Relaxed structures: Cmcm YGe3(010) on Fm-3m NdTe(100)

5 cells of YGe3(010) on 4 of NdTe(100), with [201] along [011]; the film is strained by +3.2% and +0.3% in the plane and −0.9% along its normal. The learned potential PET-MAD placed the film on the substrate, for up to three pairs of terminations. DFT then relaxed up to 6 Å on each side of the interface, with the rest of the substrate held and the rest of the film rigid, and the same atoms of each slab alone.

The interface (60 Ge, 16 Nd, 16 Te and 20 Y atoms), relaxed in r2SCAN+rVV10:
112
Lattice="8.9645 0 0 0 8.9645 0 0 0 44.8" pbc="T T F"
Te 0.004 -0.001 6.663
Te 4.486 -0.001 6.663
Te 0.004 4.481 6.663
Te 4.486 4.481 6.663
Nd 2.246 2.242 7.117
Nd 6.728 2.242 7.117
Nd 2.246 6.724 7.117
Nd 6.728 6.724 7.117
Nd 0 4.479 10.03
Nd 4.482 4.479 10.03
Nd 0 8.961 10.03
Nd 4.482 8.961 10.03
Te 2.242 2.238 10.21
Te 6.725 2.238 10.21
Te 2.242 6.72 10.21
Te 6.725 6.72 10.21
Nd 2.243 2.239 13.255
Nd 6.725 2.243 13.273
Nd 2.242 6.725 13.273
Nd 6.726 6.721 13.267
Te 0 0 13.412
Te 4.486 0 13.414
Te 0.004 4.482 13.409
Te 4.482 4.483 13.414
Te 2.254 2.229 16.407
Te 6.73 2.257 16.418
Te 2.242 6.738 16.413
Te 6.74 6.71 16.429
Nd 0.012 0.023 17.344
Nd 0.018 4.48 17.346
Nd 4.448 4.482 17.337
Nd 4.531 8.952 17.328
Ge 7.256 0.473 19.721
Ge 4.895 1.661 19.773
Ge 2.184 2.249 19.841
Ge 8.423 2.833 19.782
Ge 6.077 4.019 19.751
Ge 2.759 4.985 19.785
Ge 0.412 6.158 19.758
Ge 3.956 7.325 19.751
Ge 1.618 8.48 19.822
Ge 6.674 6.724 19.907
Ge 7.489 0.382 22.177
Ge 4.819 1.369 22.218
Ge 8.522 3.119 22.223
Ge 5.827 4.1 22.195
Ge 3.144 4.756 22.198
Ge 0.211 5.792 22.175
Ge 4.16 7.665 22.172
Ge 1.216 8.704 22.222
Ge 2.184 2.249 22.337
Ge 6.667 6.73 22.41
Y 3.081 0.454 24.474
Y 6.667 2.247 24.474
Y 1.288 4.04 24.474
Y 4.874 5.833 24.474
Y 8.46 7.625 24.474
Ge 0.392 1.351 25.414
Ge 3.978 3.144 25.414
Ge 7.564 4.937 25.414
Ge 2.185 6.73 25.414
Ge 5.771 8.523 25.414
Ge 4.873 1.354 27.005
Ge 8.458 3.147 27.005
Ge 3.08 4.939 27.005
Ge 6.665 6.732 27.005
Ge 1.287 8.525 27.005
Y 7.562 0.456 27.947
Y 2.183 2.249 27.947
Y 5.769 4.042 27.947
Y 0.39 5.834 27.947
Y 3.976 7.627 27.947
Ge 3.079 0.453 30.207
Ge 0.39 1.352 30.174
Ge 6.665 2.246 30.207
Ge 3.975 3.145 30.174
Ge 1.286 4.039 30.207
Ge 7.561 4.938 30.174
Ge 4.872 5.832 30.207
Ge 2.183 6.731 30.174
Ge 8.458 7.625 30.207
Ge 5.768 8.524 30.174
Ge 0.393 1.349 32.642
Ge 3.979 3.142 32.642
Ge 7.564 4.934 32.642
Ge 2.186 6.727 32.642
Ge 5.772 8.52 32.642
Ge 3.079 0.456 32.674
Ge 6.665 2.249 32.674
Ge 1.286 4.042 32.674
Ge 4.872 5.835 32.674
Ge 8.458 7.628 32.674
Y 4.875 1.35 34.875
Y 8.461 3.143 34.875
Y 3.083 4.936 34.875
Y 6.668 6.729 34.875
Y 1.29 8.521 34.875
Ge 7.566 0.455 35.823
Ge 2.187 2.248 35.823
Ge 5.773 4.041 35.823
Ge 0.395 5.834 35.823
Ge 3.98 7.627 35.823
Ge 3.083 0.455 37.549
Ge 6.669 2.248 37.549
Ge 1.29 4.041 37.549
Ge 4.876 5.834 37.549
Ge 8.462 7.627 37.549
Y 0.394 1.353 38.035
Y 3.979 3.146 38.035
Y 7.565 4.939 38.035
Y 2.187 6.732 38.035
Y 5.772 8.525 38.035

The strained slab of Cmcm YGe3(010) alone (60 Ge and 20 Y atoms), relaxed in r2SCAN+rVV10:
80
Lattice="8.9645 0 0 0 8.9645 0 0 0 32" pbc="T T F"
Ge 7.57 0.474 6.849
Ge 2.189 2.257 6.849
Ge 5.782 4.042 6.849
Ge 4.889 1.366 6.877
Ge 8.459 3.143 6.878
Ge 3.089 4.963 6.877
Ge 0.41 5.843 6.851
Ge 6.673 6.736 6.874
Ge 3.976 7.633 6.85
Ge 1.297 8.522 6.876
Ge 7.575 0.463 9.309
Ge 4.881 1.354 9.341
Ge 2.196 2.26 9.309
Ge 8.471 3.161 9.341
Ge 5.78 4.051 9.308
Ge 3.096 4.94 9.34
Ge 0.398 5.837 9.31
Ge 6.676 6.743 9.338
Ge 3.993 7.643 9.309
Ge 1.293 8.537 9.34
Y 3.091 0.465 11.607
Y 6.676 2.258 11.607
Y 1.298 4.051 11.607
Y 4.883 5.844 11.607
Y 8.469 7.636 11.607
Ge 0.401 1.362 12.546
Ge 3.987 3.155 12.546
Ge 7.573 4.948 12.546
Ge 2.194 6.741 12.546
Ge 5.78 8.534 12.546
Ge 4.882 1.365 14.138
Ge 8.468 3.158 14.138
Ge 3.089 4.95 14.138
Ge 6.675 6.743 14.138
Ge 1.296 8.536 14.138
Y 7.571 0.467 15.08
Y 2.192 2.26 15.08
Y 5.778 4.053 15.08
Y 0.4 5.845 15.08
Y 3.985 7.638 15.08
Ge 3.089 0.464 17.34
Ge 0.399 1.363 17.307
Ge 6.675 2.257 17.34
Ge 3.985 3.156 17.307
Ge 1.296 4.05 17.34
Ge 7.571 4.949 17.307
Ge 4.882 5.843 17.34
Ge 2.192 6.742 17.307
Ge 8.467 7.636 17.34
Ge 5.778 8.535 17.307
Ge 3.089 0.467 19.806
Ge 0.402 1.36 19.775
Ge 6.674 2.26 19.806
Ge 3.988 3.153 19.775
Ge 1.296 4.053 19.806
Ge 7.574 4.946 19.775
Ge 4.881 5.846 19.806
Ge 2.195 6.738 19.775
Ge 8.467 7.639 19.806
Ge 5.781 8.531 19.775
Y 4.885 1.361 22.008
Y 8.471 3.154 22.008
Y 3.092 4.947 22.008
Y 6.678 6.74 22.008
Y 1.299 8.533 22.008
Ge 7.575 0.466 22.956
Ge 2.197 2.259 22.956
Ge 5.783 4.052 22.956
Ge 0.404 5.845 22.956
Ge 3.99 7.638 22.956
Ge 3.093 0.466 24.681
Ge 6.678 2.259 24.681
Ge 1.3 4.052 24.681
Ge 4.886 5.845 24.681
Ge 8.471 7.638 24.681
Y 0.403 1.364 25.167
Y 3.989 3.157 25.167
Y 7.575 4.95 25.167
Y 2.196 6.743 25.167
Y 5.782 8.536 25.167

The interface (60 Ge, 16 Nd, 16 Te and 20 Y atoms), relaxed in r2SCAN+rVV10:
112
Lattice="8.9645 0 0 0 8.9645 0 0 0 46.08" pbc="T T F"
Te 0.004 -0.001 7.032
Te 4.486 -0.001 7.032
Te 0.004 4.481 7.032
Te 4.486 4.481 7.032
Nd 2.246 2.242 7.486
Nd 6.728 2.242 7.486
Nd 2.246 6.724 7.486
Nd 6.728 6.724 7.486
Nd 0 4.479 10.399
Nd 4.482 4.479 10.399
Nd 0 8.961 10.399
Nd 4.482 8.961 10.399
Te 2.242 2.238 10.58
Te 6.725 2.238 10.58
Te 2.242 6.72 10.58
Te 6.725 6.72 10.58
Nd 2.243 2.236 13.692
Nd 6.724 2.232 13.691
Te 0.003 4.475 13.724
Te 4.485 4.474 13.725
Nd 2.248 6.716 13.69
Nd 6.726 6.713 13.69
Te 0.003 8.956 13.733
Te 4.485 8.958 13.717
Te 6.711 2.228 16.805
Te 2.243 2.252 16.808
Te 2.272 6.707 16.804
Te 6.716 6.69 16.804
Nd 4.488 4.462 17.696
Nd 8.963 4.48 17.733
Nd 0.006 8.942 17.675
Nd 4.484 8.96 17.796
Ge 1.858 0.212 20.113
Ge 7.116 8.686 20.108
Ge 8.706 1.778 20.2
Ge 0.265 7.114 20.184
Ge 4.743 2.668 20.268
Ge 2.708 4.202 20.31
Ge 6.271 4.705 20.306
Ge 4.234 6.235 20.275
Ge 0.013 4.439 20.6
Ge 4.488 8.927 20.664
Y 6.292 0.925 22.74
Y 8.031 6.211 22.745
Y 2.692 7.963 22.74
Y 0.955 2.675 22.751
Y 4.495 4.443 22.799
Ge 0.009 8.926 23.631
Ge 3.597 1.731 23.663
Ge 7.207 3.548 23.692
Ge 1.779 5.339 23.692
Ge 5.388 7.156 23.662
Ge 8.079 1.754 25.251
Ge 2.7 3.547 25.251
Ge 6.286 5.34 25.251
Ge 0.907 7.133 25.251
Ge 4.493 8.926 25.251
Y 1.804 0.856 26.193
Y 5.389 2.649 26.193
Y 0.011 4.442 26.193
Y 3.596 6.235 26.193
Y 7.182 8.028 26.193
Ge 3.596 1.753 28.42
Ge 7.182 3.546 28.42
Ge 1.803 5.338 28.42
Ge 5.389 7.131 28.42
Ge 0.01 8.924 28.42
Ge 6.286 0.854 28.453
Ge 0.907 2.647 28.453
Ge 4.493 4.439 28.453
Ge 8.079 6.232 28.453
Ge 2.7 8.025 28.453
Ge 6.285 0.856 30.92
Ge 3.599 1.749 30.888
Ge 0.907 2.649 30.92
Ge 7.185 3.542 30.888
Ge 4.492 4.442 30.92
Ge 1.806 5.335 30.888
Ge 8.078 6.235 30.92
Ge 5.392 7.128 30.888
Ge 2.7 8.028 30.92
Ge 0.013 8.921 30.888
Y 8.08 1.751 33.147
Y 2.702 3.544 33.147
Y 6.287 5.337 33.147
Y 0.909 7.13 33.147
Y 4.495 8.922 33.147
Ge 1.805 0.855 34.087
Ge 5.391 2.648 34.087
Ge 0.012 4.441 34.087
Ge 3.598 6.234 34.087
Ge 7.184 8.027 34.087
Ge 6.288 0.857 35.701
Ge 0.909 2.649 35.701
Ge 4.495 4.442 35.701
Ge 8.081 6.235 35.701
Ge 2.702 8.028 35.701
Y 3.598 1.75 36.53
Y 7.184 3.543 36.53
Y 1.805 5.336 36.53
Y 5.391 7.129 36.53
Y 0.013 8.922 36.53
Ge 1.808 0.846 38.952
Ge 8.101 1.764 38.963
Ge 5.394 2.639 38.952
Ge 2.722 3.557 38.963
Ge 0.015 4.432 38.952
Ge 6.308 5.35 38.963
Ge 3.601 6.225 38.952
Ge 0.929 7.143 38.963
Ge 7.187 8.018 38.952
Ge 4.515 8.936 38.963

The strained slab of Cmcm YGe3(010) alone (60 Ge and 20 Y atoms), relaxed in r2SCAN+rVV10:
80
Lattice="8.9645 0 0 0 8.9645 0 0 0 33.6" pbc="T T F"
Ge 2.701 3.758 7.225
Ge 6.081 5.509 7.229
Ge 1.119 6.951 7.231
Ge 4.498 8.701 7.226
Ge 3.599 6.229 8.006
Ge 0.608 4.706 8.24
Ge 6.59 7.751 8.243
Ge 7.186 3.55 8.502
Ge 0.014 8.909 8.503
Ge 3.601 1.748 8.59
Y 6.282 0.954 10.085
Y 0.921 2.542 10.085
Y 4.511 4.433 10.102
Y 2.693 8.027 10.102
Y 8.085 6.23 10.205
Ge 1.797 5.315 10.992
Ge 5.407 7.144 10.992
Ge 7.195 3.555 11.124
Ge 0.008 8.905 11.124
Ge 3.601 1.747 11.152
Ge 8.084 1.748 12.629
Ge 2.706 3.541 12.629
Ge 6.292 5.334 12.629
Ge 0.913 7.127 12.629
Ge 4.499 8.92 12.629
Y 1.809 0.85 13.572
Y 5.395 2.643 13.572
Y 0.016 4.436 13.572
Y 3.602 6.229 13.572
Y 7.188 8.021 13.572
Ge 6.291 0.848 15.831
Ge 3.601 1.746 15.798
Ge 0.912 2.64 15.831
Ge 7.187 3.539 15.798
Ge 4.498 4.433 15.831
Ge 1.808 5.332 15.798
Ge 8.084 6.226 15.831
Ge 5.394 7.125 15.798
Ge 2.705 8.019 15.831
Ge 0.016 8.918 15.798
Ge 6.291 0.85 18.298
Ge 3.605 1.743 18.267
Ge 0.912 2.643 18.298
Ge 7.191 3.536 18.267
Ge 4.498 4.436 18.298
Ge 1.812 5.329 18.267
Ge 8.084 6.229 18.298
Ge 5.398 7.122 18.267
Ge 2.705 8.022 18.298
Ge 0.019 8.915 18.267
Y 8.086 1.745 20.526
Y 2.707 3.538 20.526
Y 6.293 5.33 20.526
Y 0.914 7.123 20.526
Y 4.5 8.916 20.526
Ge 1.811 0.849 21.466
Ge 5.397 2.642 21.466
Ge 0.018 4.435 21.466
Ge 3.604 6.228 21.466
Ge 7.19 8.021 21.466
Ge 6.293 0.85 23.08
Ge 0.915 2.643 23.08
Ge 4.501 4.436 23.08
Ge 8.086 6.229 23.08
Ge 2.708 8.022 23.08
Y 3.604 1.744 23.908
Y 7.19 3.537 23.908
Y 1.811 5.33 23.908
Y 5.397 7.123 23.908
Y 0.018 8.916 23.908
Ge 1.814 0.84 26.33
Ge 8.106 1.758 26.342
Ge 5.4 2.633 26.33
Ge 2.728 3.551 26.342
Ge 0.021 4.426 26.33
Ge 6.313 5.344 26.342
Ge 3.607 6.219 26.33
Ge 0.935 7.137 26.342
Ge 7.192 8.012 26.33
Ge 4.52 8.93 26.342

The interface (60 Ge, 16 Nd, 16 Te and 20 Y atoms), relaxed in r2SCAN+rVV10:
112
Lattice="8.9645 0 0 0 8.9645 0 0 0 44.8" pbc="T T F"
Te 0.004 -0.001 6.722
Te 4.486 -0.001 6.722
Te 0.004 4.481 6.722
Te 4.486 4.481 6.722
Nd 2.246 2.242 7.175
Nd 6.728 2.242 7.175
Nd 2.246 6.724 7.175
Nd 6.728 6.724 7.175
Nd 0 4.479 10.088
Nd 4.482 4.479 10.088
Nd 0 8.961 10.088
Nd 4.482 8.961 10.088
Te 2.242 2.238 10.269
Te 6.725 2.238 10.269
Te 2.242 6.72 10.269
Te 6.725 6.72 10.269
Te 4.483 4.509 13.246
Te 8.926 0.008 13.257
Te 8.934 4.52 13.252
Te 4.474 8.961 13.255
Nd 2.223 2.259 13.387
Nd 6.703 2.259 13.583
Nd 2.222 6.74 13.604
Nd 6.704 6.742 13.713
Nd 4.497 0.086 16.331
Nd 8.857 4.438 16.325
Nd 4.373 4.569 16.311
Nd 0.034 8.95 16.334
Te 2.207 2.275 16.477
Te 6.67 2.269 16.819
Te 2.192 6.747 16.863
Te 6.693 6.752 16.929
Y 7.439 0.486 19.525
Y 2.155 2.281 19.484
Y 5.827 4.066 19.535
Y 0.344 5.962 19.525
Y 3.95 7.564 19.538
Ge 4.793 1.33 20.135
Ge 8.476 3.229 20.134
Ge 1.209 8.614 20.131
Ge 3.089 4.912 20.15
Ge 6.628 6.761 20.427
Ge 0.349 1.399 21.799
Ge 3.951 3.159 21.81
Ge 2.146 6.762 21.822
Ge 7.568 4.932 21.907
Ge 5.695 8.594 21.907
Y 3.029 0.492 22.788
Y 6.632 2.279 22.799
Y 1.268 4.067 22.789
Y 4.825 5.852 22.807
Y 8.436 7.672 22.804
Ge 7.526 0.487 25.04
Ge 4.837 1.386 25.007
Ge 2.147 2.28 25.04
Ge 8.422 3.179 25.007
Ge 5.733 4.072 25.04
Ge 3.044 4.971 25.007
Ge 0.355 5.865 25.04
Ge 6.629 6.764 25.007
Ge 3.94 7.658 25.04
Ge 1.251 8.557 25.007
Ge 7.526 0.489 27.507
Ge 4.84 1.382 27.475
Ge 2.147 2.282 27.507
Ge 8.425 3.175 27.475
Ge 5.733 4.075 27.507
Ge 3.047 4.968 27.475
Ge 0.354 5.868 27.507
Ge 6.633 6.761 27.475
Ge 3.94 7.661 27.507
Ge 1.254 8.554 27.475
Y 0.356 1.384 29.735
Y 3.942 3.177 29.735
Y 7.528 4.97 29.735
Y 2.149 6.763 29.735
Y 5.735 8.556 29.735
Ge 3.046 0.488 30.674
Ge 6.632 2.281 30.674
Ge 1.253 4.074 30.674
Ge 4.839 5.867 30.674
Ge 8.425 7.66 30.674
Ge 7.527 0.491 32.266
Ge 2.148 2.284 32.266
Ge 5.734 4.077 32.266
Ge 0.355 5.87 32.266
Ge 3.941 7.662 32.266
Y 4.837 1.386 33.208
Y 8.423 3.179 33.208
Y 3.044 4.971 33.208
Y 6.63 6.764 33.208
Y 1.251 8.557 33.208
Ge 3.038 0.486 35.458
Ge 0.367 1.391 35.49
Ge 6.624 2.279 35.458
Ge 3.953 3.184 35.49
Ge 1.246 4.072 35.458
Ge 7.539 4.977 35.49
Ge 4.831 5.865 35.458
Ge 2.16 6.769 35.49
Ge 8.417 7.658 35.458
Ge 5.746 8.562 35.49
Ge 3.051 0.483 37.959
Ge 0.358 1.381 37.98
Ge 6.637 2.276 37.959
Ge 3.944 3.174 37.98
Ge 1.259 4.069 37.959
Ge 7.53 4.967 37.98
Ge 4.844 5.862 37.959
Ge 2.151 6.76 37.98
Ge 8.43 7.655 37.959
Ge 5.737 8.553 37.98

The strained slab of Cmcm YGe3(010) alone (60 Ge and 20 Y atoms), relaxed in r2SCAN+rVV10:
80
Lattice="8.9645 0 0 0 8.9645 0 0 0 32" pbc="T T F"
Y 7.515 0.489 6.803
Y 2.137 2.282 6.803
Y 5.723 4.075 6.803
Y 0.344 5.868 6.803
Y 3.93 7.661 6.803
Ge 4.826 1.386 7.343
Ge 8.412 3.179 7.342
Ge 3.033 4.971 7.342
Ge 6.619 6.764 7.343
Ge 1.24 8.557 7.342
Ge 0.344 1.385 9.052
Ge 3.929 3.178 9.053
Ge 7.515 4.971 9.053
Ge 2.137 6.764 9.052
Ge 5.722 8.557 9.053
Y 3.033 0.488 9.99
Y 6.619 2.281 9.99
Y 1.24 4.074 9.99
Y 4.826 5.867 9.99
Y 8.412 7.659 9.99
Ge 7.514 0.487 12.227
Ge 4.824 1.385 12.195
Ge 2.135 2.28 12.227
Ge 8.41 3.178 12.195
Ge 5.721 4.072 12.227
Ge 3.031 4.971 12.195
Ge 0.342 5.865 12.227
Ge 6.617 6.764 12.195
Ge 3.928 7.658 12.227
Ge 1.238 8.557 12.195
Ge 7.513 0.489 14.694
Ge 4.827 1.382 14.663
Ge 2.135 2.282 14.694
Ge 8.413 3.175 14.663
Ge 5.721 4.075 14.694
Ge 3.034 4.968 14.663
Ge 0.342 5.868 14.694
Ge 6.62 6.761 14.663
Ge 3.928 7.661 14.694
Ge 1.241 8.554 14.663
Y 0.344 1.384 16.922
Y 3.93 3.177 16.922
Y 7.515 4.97 16.922
Y 2.137 6.762 16.922
Y 5.723 8.555 16.922
Ge 3.033 0.488 17.862
Ge 6.619 2.281 17.862
Ge 1.24 4.074 17.862
Ge 4.826 5.867 17.862
Ge 8.412 7.66 17.862
Ge 7.514 0.491 19.453
Ge 2.135 2.284 19.453
Ge 5.721 4.077 19.453
Ge 0.342 5.869 19.453
Ge 3.928 7.662 19.453
Y 4.824 1.385 20.395
Y 8.41 3.178 20.395
Y 3.031 4.971 20.395
Y 6.617 6.764 20.395
Y 1.239 8.557 20.395
Ge 3.026 0.486 22.645
Ge 6.612 2.279 22.645
Ge 1.233 4.072 22.645
Ge 4.819 5.865 22.645
Ge 8.405 7.658 22.645
Ge 0.355 1.391 22.677
Ge 3.941 3.184 22.677
Ge 7.527 4.976 22.677
Ge 2.148 6.769 22.677
Ge 5.734 8.562 22.677
Ge 3.039 0.483 25.146
Ge 6.625 2.276 25.146
Ge 1.246 4.069 25.146
Ge 4.832 5.862 25.146
Ge 8.418 7.655 25.146
Ge 0.346 1.381 25.167
Ge 3.932 3.174 25.167
Ge 7.518 4.967 25.167
Ge 2.139 6.76 25.167
Ge 5.725 8.553 25.167
